Relaxed crystal structures

Ag5BiF8 (I-4m2), relaxed in r2SCAN:
{"group": "I-4m2", "cell": {"a": 7.478, "c": 7.419}, "sites": [["Ag", "2a", 0, 0, 0], ["Ag", "8i", 0.249, 0, 0.328], ["Bi", "2c", 0, 0.5, 0.25], ["F", "8i", 0.2051, 0, 0.6539], ["F", "8i", 0.3168, 0, 0.0143]]}

Ag20Bi3TcF32 (I-4), relaxed in r2SCAN:
{"group": "I-4", "cell": {"a": 10.246, "c": 14.878}, "sites": [["Tc", "2a", 0, 0, 0], ["Bi", "2b", 0, 0, 0.5], ["Bi", "2c", 0, 0.5, 0.25], ["Bi", "2d", 0, 0.5, 0.75], ["Ag", "8g", 0.2486, 0.2486, 0.1284], ["Ag", "8g", 0.0782, 0.1663, 0.7986], ["Ag", "8g", 0.0771, 0.1691, 0.2978], ["Ag", "8g", 0.078, 0.6732, 0.0453], ["Ag", "8g", 0.0767, 0.6667, 0.5433], ["F", "8g", 0.0985, 0.1671, 0.9744], ["F", "8g", 0.1232, 0.1842, 0.4593], ["F", "8g", 0.1153, 0.6846, 0.2077], ["F", "8g", 0.1207, 0.6806, 0.7067], ["F", "8g", 0.0638, 0.1143, 0.1428], ["F", "8g", 0.0642, 0.1163, 0.6304], ["F", "8g", 0.0616, 0.6158, 0.3836], ["F", "8g", 0.0606, 0.6161, 0.8837]]}

Ag20Bi3RuF32 (I-42m), relaxed in r2SCAN:
{"group": "I-42m", "cell": {"a": 10.477, "c": 14.907}, "sites": [["Ru", "2a", 0, 0, 0], ["Bi", "2b", 0, 0, 0.5], ["Bi", "4d", 0, 0.5, 0.25], ["Ag", "8i", 0.2481, 0.2481, 0.1276], ["Ag", "8i", 0.1221, 0.1221, 0.7954], ["Ag", "8i", 0.1242, 0.1242, 0.2918], ["Ag", "16j", 0.123, 0.6305, 0.0393], ["F", "8i", 0.1335, 0.1335, 0.968], ["F", "8i", 0.1502, 0.1502, 0.4535], ["F", "16j", 0.1459, 0.6512, 0.2018], ["F", "8i", 0.0894, 0.0894, 0.1362], ["F", "8i", 0.0921, 0.0921, 0.6309], ["F", "16j", 0.0897, 0.5925, 0.3825]]}

Ag20Bi3PdF32 (I-42m), relaxed in r2SCAN:
{"group": "I-42m", "cell": {"a": 10.537, "c": 14.702}, "sites": [["Pd", "2a", 0, 0, 0], ["Bi", "2b", 0, 0, 0.5], ["Bi", "4d", 0, 0.5, 0.25], ["Ag", "8i", 0.2508, 0.2508, 0.1237], ["Ag", "8i", 0.1165, 0.1165, 0.7904], ["Ag", "8i", 0.1301, 0.1301, 0.2865], ["Ag", "16j", 0.1234, 0.635, 0.0395], ["F", "8i", 0.1375, 0.1375, 0.9494], ["F", "8i", 0.1474, 0.1474, 0.4491], ["F", "16j", 0.143, 0.654, 0.2033], ["F", "8i", 0.0965, 0.0965, 0.1274], ["F", "8i", 0.0926, 0.0926, 0.6324], ["F", "16j", 0.085, 0.596, 0.3838]]}

Ag20Bi2RhThF32 (I-42m), relaxed in r2SCAN:
{"group": "I-42m", "cell": {"a": 10.594, "c": 14.77}, "sites": [["Rh", "2a", 0, 0, 0], ["Th", "2b", 0, 0, 0.5], ["Bi", "4d", 0, 0.5, 0.25], ["Ag", "8i", 0.2497, 0.2497, 0.1196], ["Ag", "8i", 0.1133, 0.1133, 0.7906], ["Ag", "8i", 0.137, 0.137, 0.2846], ["Ag", "16j", 0.1187, 0.6369, 0.0408], ["F", "8i", 0.1421, 0.1421, 0.95], ["F", "8i", 0.1459, 0.1459, 0.4483], ["F", "16j", 0.137, 0.658, 0.2043], ["F", "8i", 0.0973, 0.0973, 0.1327], ["F", "8i", 0.0926, 0.0926, 0.6281], ["F", "16j", 0.0784, 0.6012, 0.3847]]}

Ag20Bi3TcOF31 (Cm), relaxed in r2SCAN:
{"group": "Cm", "cell": {"a": 14.901, "b": 15.127, "c": 10.366, "beta": 135.26}, "sites": [["Tc", "2a", 0.0422, 0, 0.065], ["Bi", "2a", 0.5074, 0, 0.0037], ["Bi", "4b", 0.4799, 0.2588, 0.4748], ["Ag", "2a", 0.3828, 0, 0.2323], ["Ag", "2a", 0.8805, 0, 0.2509], ["Ag", "4b", 0.8483, 0.266, 0.75], ["Ag", "2a", 0.8749, 0, 0.5795], ["Ag", "2a", 0.6641, 0, 0.5893], ["Ag", "4b", 0.2371, 0.1347, 0.4236], ["Ag", "2a", 0.4241, 0, 0.5897], ["Ag", "2a", 0.1561, 0, 0.5974], ["Ag", "4b", 0.6976, 0.1386, 0.4144], ["Ag", "4b", 0.4201, 0.2559, 0.0772], ["Ag", "4b", 0.1434, 0.2629, 0.0144], ["Ag", "4b", 0.6635, 0.4, 0.9003], ["Ag", "4b", 0.7157, 0.1184, 0.8762], ["O", "2a", 0.0299, 0, 0.8712], ["F", "2a", 0.868, 0, 0.9523], ["F", "4b", 0.0489, 0.1305, 0.0804], ["F", "2a", 0.231, 0, 0.2379], ["F", "2a", 0.0889, 0, 0.3068], ["F", "4b", 0.7755, 0.1303, 0.7031], ["F", "2a", 0.6243, 0, 0.9162], ["F", "2a", 0.319, 0, 0.9218], ["F", "4b", 0.5404, 0.1471, 0.0821], ["F", "2a", 0.7324, 0, 0.2796], ["F", "2a", 0.5514, 0, 0.265], ["F", "4b", 0.3613, 0.0852, 0.7239], ["F", "4b", 0.6012, 0.2718, 0.4119], ["F", "4b", 0.2715, 0.2583, 0.33], ["F", "4b", 0.5046, 0.403, 0.5562], ["F", "4b", 0.5196, 0.1061, 0.5521], ["F", "4b", 0.6926, 0.2778, 0.7775], ["F", "4b", 0.4829, 0.2442, 0.7024], ["F", "4b", 0.3566, 0.3488, 0.1998], ["F", "4b", 0.3529, 0.1656, 0.1895]]}

Ag20Bi3RuF32 (I-4), relaxed in r2SCAN:
{"group": "I-4", "cell": {"a": 10.265, "c": 14.688}, "sites": [["Ru", "2a", 0, 0, 0], ["Bi", "2b", 0, 0, 0.5], ["Bi", "2c", 0, 0.5, 0.25], ["Bi", "2d", 0, 0.5, 0.75], ["Ag", "8g", 0.2461, 0.2479, 0.1254], ["Ag", "8g", 0.0727, 0.167, 0.7948], ["Ag", "8g", 0.0794, 0.1711, 0.2917], ["Ag", "8g", 0.0789, 0.6796, 0.0437], ["Ag", "8g", 0.0802, 0.6678, 0.5421], ["F", "8g", 0.1002, 0.1794, 0.9586], ["F", "8g", 0.118, 0.1842, 0.4574], ["F", "8g", 0.1136, 0.687, 0.2086], ["F", "8g", 0.118, 0.6838, 0.7072], ["F", "8g", 0.0583, 0.1131, 0.1266], ["F", "8g", 0.0681, 0.1127, 0.6339], ["F", "8g", 0.0633, 0.6148, 0.3833], ["F", "8g", 0.0674, 0.6124, 0.8833]]}

Ag20Bi3RuF32 (I-4), relaxed in HSEsol:
{"group": "I-4", "cell": {"a": 10.243, "c": 14.542}, "sites": [["Ru", "2a", 0, 0, 0], ["Bi", "2b", 0, 0, 0.5], ["Bi", "2c", 0, 0.5, 0.25], ["Bi", "2d", 0, 0.5, 0.75], ["Ag", "8g", 0.2467, 0.2477, 0.1251], ["Ag", "8g", 0.0757, 0.1668, 0.7959], ["Ag", "8g", 0.0817, 0.1709, 0.2931], ["Ag", "8g", 0.08, 0.68, 0.0447], ["Ag", "8g", 0.0819, 0.6676, 0.5432], ["F", "8g", 0.1006, 0.1764, 0.9598], ["F", "8g", 0.1189, 0.1822, 0.4589], ["F", "8g", 0.1147, 0.6845, 0.2093], ["F", "8g", 0.1182, 0.682, 0.7083], ["F", "8g", 0.0605, 0.1107, 0.1281], ["F", "8g", 0.0702, 0.1096, 0.6352], ["F", "8g", 0.0665, 0.6117, 0.3846], ["F", "8g", 0.0687, 0.6103, 0.8847]]}

Ag20Bi3RhF32 (I-42m), relaxed in r2SCAN:
{"group": "I-42m", "cell": {"a": 10.503, "c": 14.77}, "sites": [["Rh", "2a", 0, 0, 0], ["Bi", "2b", 0, 0, 0.5], ["Bi", "4d", 0, 0.5, 0.25], ["Ag", "8i", 0.2467, 0.2467, 0.1252], ["Ag", "8i", 0.1219, 0.1219, 0.7932], ["Ag", "8i", 0.1249, 0.1249, 0.2869], ["Ag", "16j", 0.1245, 0.63, 0.0391], ["F", "8i", 0.1413, 0.1413, 0.9548], ["F", "8i", 0.1477, 0.1477, 0.4513], ["F", "16j", 0.1485, 0.649, 0.2029], ["F", "8i", 0.0876, 0.0876, 0.1242], ["F", "8i", 0.0927, 0.0927, 0.6337], ["F", "16j", 0.0912, 0.5923, 0.3822]]}
